Relaxed structures from a DFT study of these cases:
- an O vacancy near the interface of amorphous HfO2 on amorphous InGaZn4O7
- an O vacancy with added H near the interface of amorphous HfO2 on amorphous InGaZn4O7

They can include metastable forms and reference structures, such as a clean host or a free molecule. Learned potentials proposed many of the starting structures, and made any amorphous part.

A periodic cell (Ga11HHf40In11O156Zn44, charge +3), relaxed in HSE06:
263
Lattice="11 0 0 0 11 0 0 0 26.5684" pbc="T T T"
O 4.329 8.604 0.131
O 10.903 7.12 0.535
O 2.913 6.422 0.596
In 1.475 2.526 0.877
O 9.683 9.521 0.879
O 6.684 9 1.001
Zn 0.128 10.798 1.115
Zn 7.31 7.155 1.165
O 6.159 5.587 1.319
O 1.165 4.48 1.411
O 1.86 9.976 1.381
Zn 5.89 1.822 1.463
Zn 2.829 8.347 1.456
O 5.129 0.021 1.565
In 7.951 10.505 1.63
O 10.85 1.592 2.019
Zn 4.394 6.023 1.965
Zn 3.278 0.064 2.18
Zn 10.149 7.908 2.196
O 7.799 1.442 2.304
O 2.617 1.877 2.476
O 5.372 3.284 2.573
Zn 5.482 9.157 2.633
O 8.883 4.133 2.684
Zn 6.909 4.398 2.706
Ga 9.285 2.374 2.777
O 8.411 7.263 2.804
O 4.172 7.795 2.863
Zn 1.433 5.173 3.16
O 3.411 5.418 3.58
O 0.095 6.518 3.638
O 7.031 9.971 3.614
Zn 0.964 1.863 3.731
In 3.721 3.237 3.739
O 10.259 9.185 3.904
O 3.987 10.547 4.003
In 9.036 5.711 4.129
Zn 5.765 0.274 4.396
O 1.704 3.55 4.402
O 9.955 1.883 4.502
Zn 8.218 8.7 4.474
O 7.09 4.889 4.62
Ga 3.574 7.022 4.616
O 2.169 8.355 4.573
Zn 10.148 10.949 4.727
Ga 0.388 7.956 4.763
O 5.003 2.095 5.029
O 1.284 0.313 5.082
Ga 2.728 10.022 5.169
Zn 6.365 3.378 5.484
O 8.282 7.192 5.681
O 5.045 7.399 5.658
Zn 1.051 4.693 5.888
O 10.055 4.966 5.855
Zn 9.573 3.071 6.098
Zn 6.518 6.164 6.06
O 8.898 10.401 6.099
O 2.406 6.091 6.235
O 6.002 10.87 6.382
Ga 1.199 1.349 6.641
O 0.091 7.927 6.568
O 7.77 2.424 6.726
Zn 5.368 8.992 6.706
Zn 4.674 1.333 6.772
Ga 7.69 0.512 6.915
O 0.479 2.993 6.91
O 5.378 4.527 6.891
O 3.286 9.49 6.878
In 9.479 6.558 7.317
Zn 10.191 9.557 7.349
O 2.861 1.125 7.401
Zn 3.716 5.295 7.475
Zn 1.995 7.664 7.53
O 0.145 0.27 7.698
O 7.673 5.499 7.994
O 6.361 8.338 8.313
In 6.609 3.65 8.399
O 5.242 2.036 8.517
Ga 2.661 10.453 8.456
O 7.717 0.26 8.723
Zn 0.657 3.893 8.699
O 10.726 5.598 8.735
O 9.412 8.378 8.739
O 3.504 6.891 8.829
O 2.625 4.144 8.897
O 1.488 9.066 8.863
Zn 3.326 2.347 9.207
Ga 0.258 0.916 9.423
Zn 4.647 8.361 9.387
Zn 5.761 0.501 9.553
In 6.755 6.449 9.569
O 4.2 10.248 9.575
O 2.055 0.769 9.826
O 10.691 2.587 9.777
In 7.724 9.338 9.75
O 5.364 4.904 10.04
In 10.944 8.92 10.271
Zn 8.255 1.341 10.398
O 7.37 3.112 10.388
In 3.325 5.523 10.421
O 10.149 10.858 10.372
Ga 10.292 5.926 10.456
O 6.074 7.981 10.799
O 8.439 6.123 10.867
O 6.91 10.967 11.048
O 4.043 2.079 11.082
O 0.484 7.138 11.161
Zn 5.564 3.331 11.316
O 8.918 8.881 11.458
In 3.329 10.977 11.499
Zn 8.433 4.263 11.58
Zn 10.741 2.627 11.719
O 10.426 4.562 11.712
O 1.63 9.812 11.983
O 2.298 4.649 12.055
O 3.723 6.894 12.082
Zn 2.073 7.964 12.213
Zn 9.463 10.613 12.21
O 9.08 1.587 12.26
Zn 2.674 2.726 12.319
Zn 8.339 7.388 12.489
Ga 5.182 7.953 12.454
O 4.719 9.727 12.546
O 0.994 1.856 12.937
Zn 6.385 10.753 12.88
Zn 0.616 5.461 13.02
O 5.136 3.974 13.151
O 6.528 7.029 13.376
O 3.642 0.856 13.508
O 8.192 4.108 13.525
Zn 3.502 5.155 13.597
O 6.523 1.591 13.715
Zn 1.064 10.836 13.703
Ga 8.239 2.264 13.788
Zn 6.5 5.084 13.834
O 1.467 7.095 13.837
O 10.223 9.912 13.838
O 9.46 6.733 13.958
O 2.928 3.218 14.339
O 7.134 9.585 14.291
Zn 10.827 8.086 14.362
Hf 4.759 2.18 14.553
O 10.909 4.329 14.641
Zn 4.038 10.211 14.573
O 4.521 8.292 14.793
Hf 1.107 2.712 14.901
O 2.131 9.682 14.999
O 9.218 1.428 15.123
Hf 9.268 5.282 15.336
Hf 8.769 10.235 15.33
Hf 6.52 7.822 15.385
O 3.282 5.778 15.467
O 0.944 0.895 15.565
O 7.086 5.814 15.618
Hf 2.584 7.691 15.563
O 4.909 0.744 16.016
O 5.004 3.686 16.011
O 8.253 3.692 16.104
O 0.633 7.686 16.228
O 8.377 8.349 16.179
O 10.342 9.883 16.505
O 7.691 0.221 16.716
O 1.747 3.356 16.741
Hf 1.33 10.371 16.905
Hf 8.835 1.987 17.099
Hf 6.559 4.37 17.133
Hf 3.347 4.537 17.092
O 5.525 7.482 17.096
O 9.605 6.045 17.232
O 2.844 8.864 17.32
Hf 10.096 8.065 17.492
Hf 5.984 0.581 17.735
O 7.001 2.518 17.843
O 10.188 3.47 17.896
O 2.025 0.824 18.029
O 10.245 1.007 18.243
O 3.001 6.235 18.189
O 4.94 4.341 18.444
Hf 0.937 2.377 18.486
Hf 4.278 7.983 18.453
O 0.303 9.467 18.657
O 5.015 10.007 18.72
O 7.513 5.34 18.767
O 8.752 8.767 18.94
O 2.478 3.804 19.069
Hf 9.64 5.043 19.127
O 7.611 0.498 19.216
O 5.044 1.611 19.23
O 0.35 6.933 19.329
H 7.02 5.049 19.549
Hf 9.441 10.705 19.624
O 5.744 7.526 19.91
Hf 1.89 5.676 19.984
Hf 4.246 3.287 20.108
O 0.217 4.439 20.243
O 8.795 3.567 20.307
Hf 1.09 8.767 20.334
O 2.922 7.609 20.405
Hf 7.71 7.936 20.436
Hf 4.381 10.994 20.43
O 0.816 1.895 20.458
O 2.467 10.29 20.483
Hf 7.352 1.996 20.679
O 8.951 6.443 20.844
O 9.182 1.199 21.038
O 6.009 3.604 21.038
O 10.979 10.364 21.064
O 3.425 1.656 21.219
O 3.485 4.949 21.197
O 8.445 9.616 21.31
O 6.105 0.551 21.446
Hf 10.355 2.864 21.496
Hf 4.709 7.469 21.708
O 4.678 9.525 21.839
Hf 1.679 0.657 21.876
O 10.972 8.099 22.072
O 1.339 6.012 22.178
O 6.699 8.143 22.273
O 5.716 5.975 22.608
O 7.549 2.472 22.732
Hf 9.905 6.268 22.689
O 1.434 3.215 22.84
Hf 9.891 9.995 22.835
O 10.892 1.118 22.942
O 10.103 4.264 22.913
Hf 6.414 10.172 22.872
O 1.752 9.745 23.047
Hf 6.392 4.146 23.056
Hf 2.701 4.639 23.073
O 3.544 7.389 23.35
O 8.098 5.552 23.528
Hf 1.526 7.727 23.468
O 4.466 3.536 23.588
O 8.211 10.846 23.632
O 8.941 8.091 23.669
O 2.341 1.039 23.845
Hf 7.021 7.176 24.172
O 5.673 0.624 24.25
O 10.953 6.758 24.521
Hf 0.527 2.352 24.552
O 5.963 8.946 24.575
Hf 7.679 1.523 24.71
O 2.375 5.729 24.748
O 10.765 9.702 24.709
Zn 9.132 4.119 24.753
Hf 4.026 1.935 24.893
O 9.518 2.109 24.981
O 7.159 3.592 24.991
Hf 1.861 10.417 25.068
O 5.556 6.105 25.228
O 2.087 8.396 25.312
Hf 3.86 7.157 25.465
O 2.36 2.967 25.585
O 10.963 4.124 25.562
Hf 9.849 8.162 25.682
O 3.644 0.08 25.808
O 8.118 7.208 25.933
O 0.8 0.892 26.07
Hf 5.498 10.196 26.198
O 7.249 0.392 26.346
Zn 5.92 4.427 26.318
Hf 1.034 5.646 26.346
O 5.113 2.627 26.376

A periodic cell (Ga11HHf40In11O156Zn44, charge +3), relaxed in HSE06:
263
Lattice="11 0 0 0 11 0 0 0 26.5684" pbc="T T T"
O 4.332 8.613 0.138
O 10.907 7.121 0.541
O 2.916 6.43 0.604
In 1.476 2.524 0.873
O 9.686 9.521 0.883
O 6.691 9.002 0.995
Zn 0.13 10.801 1.112
Zn 7.311 7.154 1.165
O 6.163 5.581 1.315
O 1.172 4.478 1.415
O 1.865 9.981 1.376
Zn 5.891 1.828 1.459
Zn 2.833 8.351 1.462
O 5.136 0.024 1.561
In 7.954 10.512 1.619
O 10.854 1.591 2.022
Zn 4.4 6.022 1.965
Zn 3.284 0.067 2.178
Zn 10.151 7.911 2.201
O 7.802 1.446 2.296
O 2.62 1.878 2.475
O 5.379 3.282 2.581
Zn 5.489 9.159 2.626
O 8.89 4.132 2.684
Zn 6.916 4.398 2.704
Ga 9.29 2.373 2.776
O 8.413 7.26 2.806
O 4.182 7.795 2.865
Zn 1.439 5.17 3.163
O 3.417 5.417 3.582
O 0.1 6.514 3.642
O 7.039 9.971 3.611
Zn 0.969 1.861 3.731
In 3.726 3.234 3.74
O 10.266 9.18 3.907
O 3.993 10.546 4.001
In 9.043 5.707 4.131
Zn 5.772 0.271 4.396
O 1.71 3.547 4.405
O 9.958 1.879 4.502
Zn 8.22 8.692 4.468
O 7.097 4.884 4.621
Ga 3.585 7.022 4.614
O 2.176 8.35 4.576
Zn 10.152 10.945 4.726
Ga 0.394 7.951 4.766
O 5.008 2.09 5.032
O 1.291 0.309 5.084
Ga 2.736 10.019 5.169
Zn 6.37 3.373 5.484
O 8.289 7.188 5.683
O 5.053 7.394 5.661
Zn 1.057 4.686 5.893
O 10.062 4.96 5.858
Zn 9.58 3.065 6.098
Zn 6.526 6.159 6.061
O 8.908 10.4 6.103
O 2.411 6.083 6.243
O 6.011 10.864 6.382
Ga 1.207 1.341 6.645
O 0.098 7.921 6.571
O 7.777 2.418 6.729
Zn 5.379 8.987 6.707
Zn 4.681 1.326 6.773
Ga 7.698 0.507 6.919
O 0.484 2.984 6.912
O 5.389 4.522 6.895
O 3.297 9.487 6.878
In 9.489 6.549 7.319
Zn 10.196 9.55 7.35
O 2.869 1.121 7.408
Zn 3.725 5.286 7.477
Zn 2.002 7.652 7.533
O 0.162 0.256 7.705
O 7.686 5.488 7.998
O 6.373 8.329 8.315
In 6.622 3.639 8.399
O 5.254 2.027 8.516
Ga 2.671 10.443 8.458
O 7.728 0.252 8.727
Zn 0.666 3.882 8.702
O 10.735 5.588 8.738
O 9.423 8.37 8.743
O 3.515 6.879 8.835
O 2.635 4.134 8.9
O 1.504 9.05 8.868
Zn 3.337 2.337 9.208
Ga 0.271 0.902 9.43
Zn 4.658 8.35 9.384
Zn 5.771 0.495 9.556
In 6.766 6.437 9.572
O 4.213 10.237 9.577
O 2.067 0.754 9.834
O 10.704 2.574 9.781
In 7.736 9.329 9.754
O 5.376 4.894 10.047
In 10.957 8.906 10.272
Zn 8.267 1.33 10.403
O 7.382 3.102 10.392
In 3.337 5.508 10.425
O 10.162 10.843 10.379
Ga 10.301 5.912 10.46
O 6.085 7.969 10.799
O 8.449 6.11 10.873
O 4.062 2.067 11.077
O 6.919 10.955 11.051
O 0.493 7.124 11.166
Zn 5.577 3.321 11.32
O 8.928 8.866 11.466
In 3.345 10.958 11.501
Zn 8.44 4.252 11.588
Zn 10.754 2.613 11.723
O 10.435 4.548 11.716
O 1.64 9.794 11.981
O 2.313 4.629 12.059
O 3.732 6.878 12.095
Zn 2.078 7.944 12.217
Zn 9.475 10.596 12.218
O 9.094 1.572 12.264
Zn 2.697 2.704 12.325
Ga 5.197 7.935 12.449
Zn 8.347 7.371 12.495
O 4.731 9.707 12.558
O 1.013 1.837 12.934
Zn 6.397 10.739 12.881
Zn 0.633 5.434 13.023
O 5.153 3.956 13.161
O 6.536 7.006 13.38
O 3.673 0.854 13.495
O 8.199 4.094 13.533
Zn 3.517 5.135 13.601
O 6.544 1.572 13.729
Zn 1.078 10.819 13.695
Ga 8.258 2.249 13.795
O 1.469 7.074 13.845
Zn 6.504 5.063 13.878
O 10.23 9.899 13.854
O 9.456 6.718 13.979
O 2.941 3.204 14.35
O 7.151 9.572 14.291
Zn 10.827 8.069 14.36
Hf 4.778 2.168 14.558
O 10.916 4.302 14.634
Zn 4.072 10.218 14.589
O 4.547 8.286 14.819
Hf 1.117 2.688 14.9
O 2.173 9.683 14.976
O 9.261 1.431 15.122
Hf 9.268 5.245 15.332
Hf 8.773 10.244 15.34
Hf 6.538 7.813 15.382
O 3.3 5.77 15.471
Hf 2.616 7.694 15.542
O 0.964 0.869 15.56
O 7.091 5.801 15.652
O 4.912 0.725 16.02
O 5.031 3.665 16.027
O 8.222 3.663 16.115
O 0.673 7.793 16.224
O 8.383 8.353 16.199
O 10.32 9.92 16.544
O 7.673 0.277 16.686
O 1.761 3.326 16.739
Hf 1.339 10.337 16.886
Hf 8.858 1.989 17.105
Hf 3.347 4.522 17.092
O 5.591 7.495 17.13
Hf 6.553 4.323 17.206
O 9.713 6.05 17.173
O 2.876 8.851 17.305
Hf 10.125 8.069 17.493
Hf 5.975 0.547 17.76
O 10.21 3.48 17.881
O 2.009 0.791 18.029
O 7.085 2.543 18.012
H 7.562 6.414 18.003
O 3.014 6.223 18.191
O 10.227 1.014 18.27
Hf 0.936 2.355 18.484
O 4.923 4.313 18.455
Hf 4.286 7.964 18.453
O 7.562 5.627 18.568
O 0.305 9.464 18.667
O 4.992 10.001 18.72
O 8.751 8.698 18.943
O 2.454 3.805 19.073
Hf 9.651 5.056 19.119
O 7.562 0.388 19.213
O 5.037 1.602 19.225
O 0.352 6.932 19.316
Hf 9.422 10.669 19.62
O 5.739 7.543 19.919
Hf 1.885 5.674 19.989
Hf 4.221 3.278 20.125
O 8.757 3.605 20.249
O 0.197 4.457 20.261
Hf 1.09 8.769 20.345
O 2.919 7.608 20.404
Hf 4.37 10.984 20.44
O 0.798 1.915 20.463
Hf 7.713 7.892 20.461
O 2.455 10.292 20.494
Hf 7.32 1.995 20.598
O 8.977 6.42 20.862
O 9.152 1.209 20.963
O 5.959 3.541 21.069
O 10.965 10.365 21.068
O 3.41 1.648 21.215
O 3.487 4.959 21.195
O 8.459 9.587 21.303
O 6.101 0.555 21.442
Hf 10.3 2.862 21.474
Hf 4.711 7.456 21.71
O 4.672 9.518 21.844
Hf 1.655 0.669 21.875
O 10.976 8.092 22.074
O 1.337 6.012 22.186
O 6.697 8.14 22.282
O 5.729 5.968 22.613
O 7.606 2.486 22.684
Hf 9.927 6.247 22.695
Hf 9.892 9.964 22.838
O 10.867 1.147 22.92
O 1.465 3.225 22.851
O 10.115 4.24 22.92
Hf 6.404 10.174 22.869
Hf 6.407 4.127 23.03
O 1.731 9.749 23.049
Hf 2.719 4.65 23.083
O 3.546 7.382 23.352
O 8.113 5.544 23.54
Hf 1.53 7.73 23.474
O 4.474 3.538 23.591
O 8.211 10.838 23.611
O 8.948 8.086 23.67
O 2.326 1.041 23.843
O 5.675 0.631 24.239
Hf 7.024 7.168 24.174
Hf 0.524 2.37 24.538
O 10.961 6.761 24.528
O 5.965 8.946 24.577
Hf 7.692 1.518 24.683
O 10.759 9.705 24.719
Zn 9.124 4.117 24.759
O 2.379 5.735 24.76
Hf 4.022 1.942 24.891
O 9.519 2.113 24.99
O 7.144 3.572 24.972
Hf 1.856 10.426 25.071
O 5.557 6.115 25.238
O 2.094 8.405 25.312
Hf 3.862 7.166 25.473
O 2.358 2.972 25.582
O 10.958 4.132 25.565
Hf 9.85 8.159 25.688
O 3.647 0.083 25.798
O 8.122 7.203 25.935
O 0.796 0.901 26.067
Hf 5.502 10.201 26.192
O 7.255 0.395 26.328
Zn 5.914 4.425 26.305
O 5.097 2.632 26.382
Hf 1.036 5.646 26.352

A periodic cell (Ga11Hf40In11O157Zn44), relaxed in r2SCAN:
263
Lattice="11 0 0 0 11 0 0 0 26.5684" pbc="T T T"
O 4.373 8.635 0.15
O 10.942 7.116 0.529
O 2.96 6.467 0.64
O 9.71 9.499 0.831
In 1.449 2.517 0.861
O 6.755 8.979 0.931
Zn 7.337 7.122 1.14
Zn 0.136 10.799 1.064
O 6.179 5.561 1.28
O 1.893 9.992 1.286
O 5.173 0.005 1.509
Zn 5.89 1.819 1.464
O 1.268 4.482 1.474
Zn 2.869 8.37 1.498
In 7.994 10.502 1.619
O 10.836 1.572 2.001
Zn 4.431 5.988 1.977
Zn 3.315 0.065 2.131
Zn 10.164 7.917 2.18
O 7.783 1.458 2.276
O 2.613 1.852 2.469
O 5.341 3.305 2.516
O 8.888 4.141 2.64
Zn 5.534 9.135 2.569
Zn 6.91 4.375 2.684
Ga 9.28 2.377 2.769
O 8.418 7.275 2.771
O 4.231 7.784 2.857
Zn 1.449 5.182 3.23
O 3.434 5.413 3.587
O 0.1 6.532 3.61
O 7.048 9.971 3.579
Zn 0.967 1.849 3.716
In 3.721 3.222 3.749
O 10.271 9.195 3.863
O 4 10.553 3.958
In 9.036 5.723 4.11
Zn 5.786 0.267 4.369
O 1.695 3.534 4.421
O 9.951 1.889 4.492
O 2.187 8.364 4.502
Zn 8.224 8.74 4.509
O 7.082 4.897 4.59
Ga 3.593 7.019 4.62
Ga 0.404 7.972 4.74
Zn 10.159 10.952 4.705
O 5.039 2.071 4.998
O 1.276 0.302 5.064
Ga 2.744 10.028 5.138
Zn 6.384 3.374 5.468
O 8.287 7.205 5.66
O 5.066 7.395 5.658
O 10.068 4.977 5.843
Zn 1.062 4.699 5.909
Zn 9.576 3.082 6.095
Zn 6.535 6.156 6.08
O 8.891 10.357 6.059
O 2.416 6.112 6.207
O 6.006 10.856 6.36
Ga 1.195 1.361 6.619
O 0.118 7.946 6.551
O 7.784 2.416 6.698
Zn 5.378 8.99 6.69
Zn 4.689 1.335 6.754
Ga 7.702 0.5 6.889
O 0.469 3.006 6.916
O 5.375 4.516 6.865
O 3.284 9.476 6.854
In 9.492 6.573 7.313
Zn 10.215 9.569 7.338
O 2.864 1.127 7.376
Zn 3.721 5.292 7.452
Zn 2.007 7.68 7.517
O 0.097 0.31 7.678
O 7.679 5.512 7.949
O 6.369 8.337 8.294
In 6.643 3.632 8.377
Ga 2.673 10.463 8.435
O 5.234 2.034 8.504
O 7.723 0.277 8.71
Zn 0.646 3.903 8.699
O 9.432 8.399 8.736
O 10.725 5.607 8.757
O 3.487 6.905 8.805
O 1.482 9.089 8.847
O 2.61 4.155 8.863
Zn 3.321 2.366 9.18
Zn 4.646 8.366 9.345
Ga 0.237 0.942 9.412
Zn 5.777 0.517 9.551
In 6.742 6.446 9.554
O 4.209 10.256 9.566
In 7.728 9.345 9.742
O 2.04 0.783 9.809
O 10.671 2.615 9.807
O 5.338 4.915 10.046
In 10.95 8.938 10.281
Zn 8.288 1.368 10.383
O 7.381 3.126 10.421
In 3.287 5.525 10.409
O 10.122 10.891 10.381
Ga 10.281 5.927 10.483
O 6.061 8.016 10.797
O 8.421 6.136 10.898
O 4.03 2.113 11.053
O 6.925 10.998 11.063
O 0.504 7.132 11.171
Zn 5.559 3.346 11.291
In 3.329 0.005 11.475
O 8.921 8.881 11.492
Zn 8.399 4.282 11.636
Zn 10.76 2.648 11.746
O 10.399 4.577 11.773
O 1.602 9.833 11.981
O 2.278 4.627 12.096
O 3.706 6.897 12.147
Zn 2.058 7.98 12.199
Zn 9.412 10.629 12.216
O 9.098 1.605 12.296
Zn 2.71 2.715 12.378
Ga 5.179 7.983 12.431
Zn 8.28 7.395 12.51
O 4.695 9.758 12.59
Zn 6.39 10.774 12.883
O 1.001 1.881 13.004
Zn 0.631 5.459 13.047
O 5.114 3.975 13.14
O 6.467 7.029 13.414
O 3.663 0.982 13.473
Zn 3.527 5.221 13.543
O 8.172 4.125 13.608
Zn 1.04 10.878 13.678
O 6.548 1.594 13.78
Ga 8.262 2.277 13.82
O 1.407 7.141 13.844
O 10.191 9.985 13.883
Zn 6.434 5.054 13.965
O 9.408 6.785 14
Zn 10.77 8.139 14.313
O 7.108 9.589 14.286
O 2.923 3.286 14.512
Hf 4.79 2.26 14.587
Zn 4.057 10.329 14.58
O 10.916 4.345 14.675
O 4.522 8.406 14.9
O 2.166 9.773 14.95
Hf 1.081 2.713 14.967
O 9.29 1.547 15.183
Hf 9.229 5.277 15.331
Hf 8.696 10.325 15.333
O 3.282 5.86 15.4
Hf 6.476 7.805 15.42
Hf 2.596 7.778 15.493
O 0.92 0.892 15.628
O 7.108 5.851 15.646
O 4.809 0.791 16.027
O 5.135 3.806 15.975
O 0.626 7.994 16.196
O 8.285 8.432 16.226
O 8.233 3.77 16.308
O 7.554 0.432 16.573
O 10.182 10.014 16.612
O 1.765 3.293 16.848
Hf 3.323 4.531 16.941
Hf 1.253 10.301 16.869
O 9.794 6.071 17.12
O 5.447 7.266 17.11
Hf 8.806 2.042 17.176
O 2.814 8.816 17.306
Hf 6.538 4.493 17.394
Hf 10.011 8.085 17.441
Hf 5.887 0.543 17.742
O 10.303 3.513 17.995
O 1.971 0.684 18.091
O 7.053 2.589 18.14
O 2.964 6.115 18.204
O 10.174 1.025 18.32
O 4.692 4.059 18.378
Hf 4.187 7.868 18.443
Hf 0.915 2.265 18.55
O 7.827 5.863 18.521
O 0.244 9.398 18.669
O 4.922 9.979 18.663
O 8.73 8.671 18.95
O 7.522 0.299 19.082
Hf 9.706 5.09 19.142
O 5.051 1.548 19.284
O 6.69 5.288 19.268
O 0.32 6.812 19.334
O 2.227 3.744 19.352
Hf 9.373 10.594 19.598
O 5.655 7.638 19.894
Hf 4.124 3.229 20.144
Hf 1.856 5.622 20.097
O 8.717 3.534 20.172
Hf 1.049 8.721 20.346
Hf 7.229 1.97 20.409
O 2.875 7.575 20.379
Hf 7.667 7.77 20.392
Hf 4.357 10.896 20.448
O 0.634 1.935 20.545
O 2.418 10.232 20.478
O 10.963 4.644 20.728
O 9.002 1.068 20.925
O 8.953 6.354 20.879
O 5.872 3.399 21.116
O 10.918 10.318 21.07
O 3.347 1.565 21.177
O 3.615 5.052 21.169
O 8.378 9.506 21.304
O 6.125 0.503 21.413
Hf 10.024 2.72 21.563
Hf 4.711 7.392 21.701
Hf 1.603 0.626 21.855
O 4.676 9.47 21.873
O 10.931 8 22.053
O 1.432 6.01 22.24
O 6.691 8.035 22.233
Hf 10.199 5.911 22.456
O 7.874 2.594 22.558
O 5.75 5.898 22.625
Hf 6.512 10.1 22.803
O 10.863 1.157 22.938
Hf 9.853 9.91 22.86
O 1.781 3.335 22.983
Hf 6.546 4.096 22.959
O 1.719 9.721 23.005
O 10.303 3.961 23.162
Hf 2.996 4.759 23.155
O 3.531 7.288 23.337
O 8.282 5.537 23.418
Hf 1.493 7.734 23.497
O 8.254 10.946 23.534
O 4.631 3.513 23.621
O 2.33 1.018 23.799
O 8.795 8.34 23.821
Hf 7.101 7.102 24.14
O 5.735 0.595 24.201
O 10.905 6.722 24.436
Hf 0.579 2.471 24.476
O 5.989 8.888 24.536
Hf 7.745 1.519 24.708
O 10.819 9.65 24.694
O 2.421 5.716 24.844
Hf 4.058 1.917 24.851
O 7.212 3.602 24.925
Zn 9.171 4.153 24.878
O 9.55 2.107 25.054
Hf 1.864 10.442 25.065
O 5.571 6.108 25.227
O 2.139 8.409 25.298
Hf 3.899 7.19 25.49
O 2.429 2.92 25.619
O 3.688 0.058 25.748
O 0.005 4.106 25.709
Hf 9.834 8.123 25.659
O 8.177 7.013 25.921
O 0.798 0.904 26.027
Hf 5.558 10.19 26.122
O 7.334 0.351 26.295
O 5.203 2.574 26.321
Zn 5.932 4.407 26.266
Hf 1.094 5.644 26.428
